Relaxed surfaces of Cu2Mo3O12 (R-3c)

Miller indices refer to the conventional cell with roughly a = 9.3 Å, c = 23.2 Å. A slab's termination, or an adsorbate's site, needn't be the most stable one. Unless it was free, the lattice is the bulk crystal's, which may come from another functional.

A (01-12) slab (8 Cu, 12 Mo and 48 O atoms, net moment 10 μB), relaxed in r2SCAN+U with the first 36 atoms held:
68
Lattice="9.0998 0 0 0 9.4961 0 0 0 27.7612" pbc="T T F"
Mo 7.102 0.194 9.353
Mo 6.547 4.942 9.353
O 0.44 2.932 9.851
O 4.109 7.68 9.851
O 6.092 1.148 10.445
O 5.573 3.897 10.376
O 7.557 5.896 10.445
O 8.076 8.645 10.376
Cu 4.55 2.291 10.745
Cu 0 7.039 10.745
O 3.448 0.726 11.08
O 3.002 3.395 11.133
O 1.102 5.474 11.08
O 1.548 8.143 11.133
Mo 1.276 3.719 11.194
Mo 3.274 8.467 11.194
O 5.074 2.414 12.609
O 8.576 7.162 12.609
O 0.524 3.11 12.661
O 4.026 7.858 12.661
Mo 5.826 1.805 14.076
O 7.552 2.13 14.138
Mo 7.824 6.553 14.076
O 6.098 6.878 14.138
O 5.652 0.05 14.19
O 7.998 4.799 14.19
Cu 0 3.234 14.525
Cu 4.55 7.982 14.525
O 1.543 4.376 14.826
O 3.007 9.125 14.826
O 1.024 1.627 14.894
O 3.526 6.375 14.894
O 4.99 2.592 15.419
O 8.659 7.34 15.419
Mo 1.997 0.582 15.918
Mo 2.552 5.33 15.918
O 3.812 2.024 6.091
O 0.627 6.734 6.075
Mo 3.139 1.404 7.505
O 1.343 1.698 7.484
O 1.018 4.297 7.49
Mo 1.291 6.092 7.485
O 3.065 6.442 7.494
O 3.443 9.119 7.548
Cu 9.06 2.836 7.941
Cu 4.467 7.593 8.041
O 7.565 3.98 8.239
O 8.004 1.293 8.278
O 5.59 6.011 8.325
O 6.067 8.719 8.296
O 3.995 2.184 8.865
O 0.483 6.911 8.852
O 8.6 3.388 16.426
O 5.047 8.136 16.421
O 3.028 1.549 17.011
O 3.473 4.241 16.98
O 1.522 6.293 17.016
O 1.075 8.985 16.972
Cu 4.552 2.685 17.309
Cu 9.097 7.431 17.308
O 5.608 1.209 17.78
O 5.944 3.845 17.757
Mo 7.733 4.167 17.775
O 8.037 5.96 17.776
O 7.704 8.591 17.756
Mo 5.916 8.914 17.772
O 8.382 3.517 19.186
O 5.267 8.26 19.181

A (01-12) slab (8 Cu, 12 Mo and 48 O atoms, net moment 10 μB), relaxed in r2SCAN+U with the first 20 atoms held:
68
Lattice="9.0998 0 0 0 9.4961 0 0 0 27.7612" pbc="T T F"
O 3.812 2.024 6.091
O 0.627 6.734 6.075
Mo 3.139 1.404 7.505
O 1.343 1.698 7.484
O 1.018 4.297 7.49
Mo 1.291 6.092 7.485
O 3.065 6.442 7.494
O 3.443 9.119 7.548
Cu 9.06 2.836 7.941
Cu 4.467 7.593 8.041
O 7.565 3.98 8.239
O 8.004 1.293 8.278
O 5.59 6.011 8.325
O 6.067 8.719 8.296
O 3.995 2.184 8.865
O 0.483 6.911 8.852
Mo 7.102 0.194 9.353
Mo 6.547 4.942 9.353
O 0.44 2.932 9.851
O 4.109 7.68 9.851
O 5.527 3.899 10.31
O 8.147 8.67 10.308
O 6.079 1.116 10.455
O 7.539 5.888 10.459
Cu 4.524 2.284 10.717
Cu 9.091 7.014 10.718
O 2.985 3.393 11.107
O 1.543 8.139 11.083
O 3.497 0.68 11.215
Mo 1.25 3.663 11.231
O 1.01 5.424 11.224
Mo 3.258 8.429 11.237
O 5.222 2.552 12.488
O 8.406 7.302 12.492
O 0.649 2.936 12.738
O 3.853 7.703 12.732
O 7.957 4.72 13.781
O 5.667 9.461 13.772
Mo 5.879 1.74 13.905
Mo 7.738 6.492 13.906
O 7.611 2.05 14.2
O 5.998 6.794 14.178
Cu 9.05 3.298 14.51
Cu 4.574 8.049 14.519
O 1.461 4.571 14.848
O 3.065 9.32 14.85
O 4.945 2.363 15.214
O 8.656 7.127 15.219
O 1.079 1.77 15.37
O 3.444 6.523 15.364
Mo 2.137 0.608 16.121
Mo 2.388 5.358 16.116
O 8.433 3.759 16.307
O 5.205 8.51 16.3
O 3.254 4.093 17.037
O 1.271 8.838 17.04
O 3.259 1.435 17.267
Cu 4.551 2.774 17.312
O 1.264 6.184 17.262
Cu 9.074 7.522 17.317
O 5.775 4.127 17.49
O 7.852 8.873 17.511
Mo 7.552 4.461 17.667
Mo 6.076 9.214 17.668
O 5.834 1.534 17.761
O 7.796 6.278 17.766
O 8.144 3.736 19.069
O 5.467 8.494 19.064

A (01-12) slab with H added as an adsorbate (8 Cu, 1 H, 12 Mo and 48 O atoms, net moment 9 μB), relaxed in r2SCAN+U with the first 20 atoms held:
69
Lattice="9.0998 0 0 0 9.4961 0 0 0 27.7612" pbc="T T F"
O 3.812 2.024 6.091
O 0.627 6.734 6.075
Mo 3.139 1.404 7.505
O 1.343 1.698 7.484
O 1.018 4.297 7.49
Mo 1.291 6.092 7.485
O 3.065 6.442 7.494
O 3.443 9.119 7.548
Cu 9.06 2.836 7.941
Cu 4.467 7.593 8.041
O 7.565 3.98 8.239
O 8.004 1.293 8.278
O 5.59 6.011 8.325
O 6.067 8.719 8.296
O 3.995 2.184 8.865
O 0.483 6.911 8.852
Mo 7.102 0.194 9.353
Mo 6.547 4.942 9.353
O 0.44 2.932 9.851
O 4.109 7.68 9.851
O 5.545 3.89 10.319
O 8.129 8.662 10.32
O 6.081 1.117 10.458
O 7.532 5.891 10.466
Cu 4.526 2.284 10.72
Cu 9.084 7.015 10.725
O 1.521 8.157 11.046
O 3.002 3.428 11.06
O 3.477 0.698 11.195
Mo 1.267 3.668 11.214
O 1.004 5.424 11.229
Mo 3.236 8.446 11.212
O 5.163 2.534 12.523
O 8.457 7.277 12.535
O 0.712 2.883 12.714
O 3.814 7.707 12.699
O 7.936 4.635 13.685
O 5.679 9.424 13.732
Mo 5.906 1.695 13.886
Mo 7.685 6.401 13.864
O 5.939 6.712 14.028
O 7.655 1.979 14.068
Cu 9.061 3.24 14.438
Cu 4.561 8.024 14.472
O 1.425 4.526 14.814
O 3.09 9.337 14.789
O 0.986 1.725 15.333
O 5.114 2.329 15.287
O 3.381 6.563 15.266
O 8.477 6.952 15.294
Mo 2.075 0.548 16.047
Mo 2.392 5.347 16.039
O 5.294 8.382 16.223
O 8.331 3.772 16.273
O 3.359 4.15 16.897
O 1.257 8.713 16.931
O 3.109 1.38 17.208
Cu 4.567 2.667 17.265
O 1.277 6.097 17.261
Cu 9.098 7.435 17.32
O 7.899 8.777 17.599
O 5.946 4.045 17.716
Mo 7.636 4.406 17.727
Mo 6.086 9.034 17.668
O 5.797 1.302 17.857
O 7.872 6.162 17.936
O 5.45 8.232 19.016
O 8.401 3.54 19.183
H 8.218 2.613 19.384

A (01-12) slab with H added as an adsorbate (8 Cu, 1 H, 12 Mo and 48 O atoms, net moment 6.9 μB), relaxed in r2SCAN+U with the first 20 atoms held:
69
Lattice="9.0998 0 0 0 9.4961 0 0 0 27.7612" pbc="T T F"
O 3.812 2.024 6.091
O 0.627 6.734 6.075
Mo 3.139 1.404 7.505
O 1.343 1.698 7.484
O 1.018 4.297 7.49
Mo 1.291 6.092 7.485
O 3.065 6.442 7.494
O 3.443 9.119 7.548
Cu 9.06 2.836 7.941
Cu 4.467 7.593 8.041
O 7.565 3.98 8.239
O 8.004 1.293 8.278
O 5.59 6.011 8.325
O 6.067 8.719 8.296
O 3.995 2.184 8.865
O 0.483 6.911 8.852
Mo 7.102 0.194 9.353
Mo 6.547 4.942 9.353
O 0.44 2.932 9.851
O 4.109 7.68 9.851
O 5.507 3.91 10.292
O 8.116 8.66 10.337
O 6.083 1.133 10.431
O 7.553 5.874 10.457
Cu 4.52 2.274 10.722
Cu 0.012 7.009 10.726
O 1.538 8.155 11.067
O 3.526 0.674 11.24
O 2.971 3.342 11.169
Mo 1.239 3.667 11.227
O 1.069 5.435 11.166
Mo 3.267 8.417 11.23
O 5.315 2.583 12.45
O 8.491 7.161 12.543
O 0.534 3.025 12.735
O 3.838 7.675 12.727
O 5.616 -0.001 13.733
Mo 5.875 1.759 13.902
Mo 7.735 6.523 14.001
O 7.844 4.73 14.108
O 6.004 6.865 14.127
O 7.601 2.038 14.312
Cu 9.056 3.314 14.537
Cu 4.551 8.062 14.51
O 1.372 4.674 14.825
O 3.022 9.261 14.831
O 4.844 2.38 15.139
O 3.548 6.465 15.328
O 8.564 7.29 15.311
O 1.169 1.902 15.376
Mo 2.196 0.668 16.099
Mo 2.397 5.383 16.081
O 5.205 8.596 16.262
O 8.517 3.443 16.579
H 8.832 2.565 16.849
O 3.116 4.02 17.014
O 1.204 9.064 17.029
O 1.377 6.304 17.191
O 3.374 1.386 17.281
Cu 4.515 2.836 17.256
O 5.631 4.292 17.327
Cu 9.038 7.59 17.317
O 5.941 1.735 17.63
O 7.685 8.865 17.728
Mo 5.975 9.359 17.669
Mo 7.358 4.383 17.813
O 7.829 6.059 17.791
O 5.196 8.789 19.055
O 7.601 3.762 19.353

A (01-12) slab with H added as an adsorbate (8 Cu, 1 H, 12 Mo and 48 O atoms, net moment 9 μB), relaxed in r2SCAN+U with the first 20 atoms held:
69
Lattice="9.0998 0 0 0 9.4961 0 0 0 27.7612" pbc="T T F"
O 3.812 2.024 6.091
O 0.627 6.734 6.075
Mo 3.139 1.404 7.505
O 1.343 1.698 7.484
O 1.018 4.297 7.49
Mo 1.291 6.092 7.485
O 3.065 6.442 7.494
O 3.443 9.119 7.548
Cu 9.06 2.836 7.941
Cu 4.467 7.593 8.041
O 7.565 3.98 8.239
O 8.004 1.293 8.278
O 5.59 6.011 8.325
O 6.067 8.719 8.296
O 3.995 2.184 8.865
O 0.483 6.911 8.852
Mo 7.102 0.194 9.353
Mo 6.547 4.942 9.353
O 0.44 2.932 9.851
O 4.109 7.68 9.851
O 5.521 3.9 10.3
O 8.101 8.65 10.342
O 6.082 1.128 10.445
O 7.537 5.878 10.477
Cu 4.529 2.286 10.716
Cu 9.088 7.013 10.729
O 1.509 8.197 11.001
O 2.996 3.395 11.097
O 3.508 0.687 11.224
Mo 1.264 3.676 11.212
O 1.045 5.439 11.188
Mo 3.225 8.441 11.208
O 5.239 2.577 12.485
O 8.534 7.221 12.579
O 0.653 2.948 12.712
O 3.74 7.654 12.696
O 5.613 9.422 13.617
Mo 5.917 1.675 13.84
O 7.861 4.632 13.783
Mo 7.682 6.412 13.901
O 5.941 6.756 13.941
O 7.668 1.922 14.103
Cu 4.543 8.006 14.43
Cu 9.04 3.256 14.463
O 1.364 4.625 14.799
O 3.047 9.26 14.805
O 5.057 2.273 15.211
O 1.174 1.882 15.307
O 3.54 6.434 15.269
O 8.378 7.003 15.373
Mo 2.426 5.315 16.027
Mo 2.152 0.633 16.051
O 5.294 8.531 16.139
O 8.272 3.583 16.296
O 3.213 3.958 16.916
O 1.145 8.989 16.918
O 1.416 6.219 17.159
O 3.33 1.33 17.258
Cu 4.541 2.711 17.264
Cu 9.045 7.464 17.292
O 5.7 4.136 17.523
Mo 5.953 9.175 17.649
Mo 7.471 4.203 17.706
O 5.887 1.55 17.79
O 7.659 8.683 17.794
O 7.927 5.849 17.965
O 5.097 8.493 18.936
H 7.693 2.316 19.238
O 7.991 3.238 19.208

A (01-12) slab with H added as an adsorbate (8 Cu, 1 H, 12 Mo and 48 O atoms, net moment 9 μB), relaxed in r2SCAN+U with the first 20 atoms held:
69
Lattice="9.0998 0 0 0 9.4961 0 0 0 27.7612" pbc="T T F"
O 3.812 2.024 6.091
O 0.627 6.734 6.075
Mo 3.139 1.404 7.505
O 1.343 1.698 7.484
O 1.018 4.297 7.49
Mo 1.291 6.092 7.485
O 3.065 6.442 7.494
O 3.443 9.119 7.548
Cu 9.06 2.836 7.941
Cu 4.467 7.593 8.041
O 7.565 3.98 8.239
O 8.004 1.293 8.278
O 5.59 6.011 8.325
O 6.067 8.719 8.296
O 3.995 2.184 8.865
O 0.483 6.911 8.852
Mo 7.102 0.194 9.353
Mo 6.547 4.942 9.353
O 0.44 2.932 9.851
O 4.109 7.68 9.851
O 5.557 3.885 10.329
O 8.135 8.664 10.313
O 6.085 1.114 10.468
O 7.531 5.895 10.463
Cu 4.53 2.283 10.727
Cu 9.083 7.017 10.725
O 3.015 3.442 11.037
O 1.52 8.159 11.049
O 3.481 0.692 11.199
Mo 1.28 3.677 11.202
O 1.007 5.433 11.227
Mo 3.235 8.441 11.211
O 8.428 7.298 12.533
O 5.136 2.51 12.553
O 0.747 2.888 12.7
O 3.814 7.676 12.687
O 7.947 4.634 13.603
O 5.747 9.364 13.677
Mo 7.673 6.384 13.843
Mo 5.952 1.641 13.86
O 7.696 1.967 13.983
O 5.926 6.681 14.058
Cu 9.071 3.264 14.409
Cu 4.561 8.016 14.435
O 3.152 9.428 14.684
O 1.46 4.53 14.784
O 1.052 1.811 15.282
O 5.225 2.19 15.328
O 3.407 6.545 15.289
O 8.471 6.889 15.289
Mo 2.168 0.648 15.965
Mo 2.422 5.307 16.039
O 8.289 3.819 16.173
O 5.157 8.503 16.209
O 1.34 8.849 16.801
O 3.371 4.055 16.914
O 3.203 1.436 17.222
O 1.298 6.073 17.18
Cu 9.096 7.527 17.158
O 7.806 8.96 17.248
Cu 4.531 2.665 17.356
Mo 6.075 9.117 17.589
O 5.84 3.919 17.683
Mo 7.572 4.306 17.687
O 5.63 1.349 18.037
O 7.757 6.211 18.028
H 7.03 6.706 18.479
O 8.322 3.441 18.916
O 5.812 8.024 18.886

A (01-12) slab with H added as an adsorbate (8 Cu, 1 H, 12 Mo and 48 O atoms, net moment 9 μB), relaxed in r2SCAN+U with the first 20 atoms held:
69
Lattice="9.0998 0 0 0 9.4961 0 0 0 27.7612" pbc="T T F"
O 3.812 2.024 6.091
O 0.627 6.734 6.075
Mo 3.139 1.404 7.505
O 1.343 1.698 7.484
O 1.018 4.297 7.49
Mo 1.291 6.092 7.485
O 3.065 6.442 7.494
O 3.443 9.119 7.548
Cu 9.06 2.836 7.941
Cu 4.467 7.593 8.041
O 7.565 3.98 8.239
O 8.004 1.293 8.278
O 5.59 6.011 8.325
O 6.067 8.719 8.296
O 3.995 2.184 8.865
O 0.483 6.911 8.852
Mo 7.102 0.194 9.353
Mo 6.547 4.942 9.353
O 0.44 2.932 9.851
O 4.109 7.68 9.851
O 5.521 3.9 10.3
O 8.102 8.651 10.341
O 6.082 1.128 10.445
O 7.537 5.878 10.477
Cu 4.529 2.285 10.716
Cu 9.087 7.013 10.729
O 1.51 8.194 11.004
O 2.994 3.394 11.098
O 3.508 0.686 11.225
Mo 1.262 3.675 11.214
O 1.042 5.438 11.193
Mo 3.226 8.44 11.209
O 5.237 2.575 12.485
O 8.529 7.227 12.576
O 0.651 2.943 12.713
O 3.744 7.655 12.697
O 5.61 9.424 13.631
Mo 5.911 1.679 13.845
O 7.865 4.635 13.78
Mo 7.682 6.415 13.901
O 5.941 6.756 13.948
O 7.661 1.928 14.111
Cu 4.54 8.004 14.436
Cu 9.038 3.255 14.464
O 1.366 4.614 14.803
O 3.042 9.258 14.809
O 5.045 2.281 15.211
O 1.164 1.876 15.313
O 3.535 6.431 15.269
O 8.383 7.007 15.368
Mo 2.423 5.311 16.031
Mo 2.149 0.631 16.055
O 5.284 8.521 16.15
O 8.264 3.59 16.298
O 3.214 3.962 16.927
O 1.148 8.986 16.928
O 1.41 6.214 17.162
O 3.327 1.331 17.26
Cu 4.54 2.711 17.272
Cu 9.045 7.464 17.296
O 5.7 4.129 17.545
Mo 7.473 4.206 17.715
Mo 5.952 9.173 17.652
O 5.886 1.547 17.78
O 7.659 8.685 17.792
O 7.915 5.857 17.967
O 5.102 8.498 18.947
H 7.82 2.308 19.239
O 8.03 3.252 19.21

A (01-12) slab (8 Cu, 12 Mo and 48 O atoms, net moment 12 μB), relaxed in r2SCAN+U with the first 20 atoms held:
68
Lattice="9.0998 0 0 0 9.4961 0 0 0 27.7612" pbc="T T F"
O 3.812 2.024 6.091
O 0.627 6.734 6.075
Mo 3.139 1.404 7.505
O 1.343 1.698 7.484
O 1.018 4.297 7.49
Mo 1.291 6.092 7.485
O 3.065 6.442 7.494
O 3.443 9.119 7.548
Cu 9.06 2.836 7.941
Cu 4.467 7.593 8.041
O 7.565 3.98 8.239
O 8.004 1.293 8.278
O 5.59 6.011 8.325
O 6.067 8.719 8.296
O 3.995 2.184 8.865
O 0.483 6.911 8.852
Mo 7.102 0.194 9.353
Mo 6.547 4.942 9.353
O 0.44 2.932 9.851
O 4.109 7.68 9.851
O 5.478 3.928 10.285
O 6.075 1.138 10.419
O 8.102 8.651 10.351
O 7.559 5.864 10.466
Cu 4.523 2.293 10.724
Cu 0.014 7.003 10.707
O 1.121 5.454 11.098
O 1.533 8.177 11.075
O 3.535 0.674 11.231
O 2.95 3.303 11.239
Mo 1.225 3.683 11.236
Mo 3.259 8.432 11.235
O 5.357 2.597 12.432
O 8.529 7.125 12.555
O 0.427 3.142 12.721
O 3.855 7.703 12.723
O 5.652 0.031 13.759
Mo 5.841 1.803 13.923
Mo 7.8 6.627 14.06
O 6.074 6.923 14.125
O 7.969 4.891 14.328
O 7.515 2.182 14.417
Cu 4.576 8.087 14.514
Cu 9.087 3.334 14.639
O 1.509 4.632 14.797
O 3.07 9.259 14.867
O 4.68 2.362 15.076
O 1.206 1.862 15.154
O 3.612 6.479 15.267
O 8.696 7.612 15.26
Mo 2.179 0.719 16.056
Mo 2.476 5.405 16.053
O 5.27 8.516 16.269
O 8.725 3.539 16.546
O 1.177 9.113 16.99
O 3.244 4.136 17.058
O 5.803 4.14 17.088
O 1.398 6.361 17.09
Cu 9.016 7.623 17.116
Cu 4.553 2.835 17.201
O 3.28 1.497 17.261
O 7.816 6.18 17.442
O 5.881 1.631 17.572
Mo 7.539 4.407 17.569
Mo 5.999 9.302 17.681
O 7.74 8.847 17.779
O 5.208 8.753 19.066
O 7.814 3.906 19.154
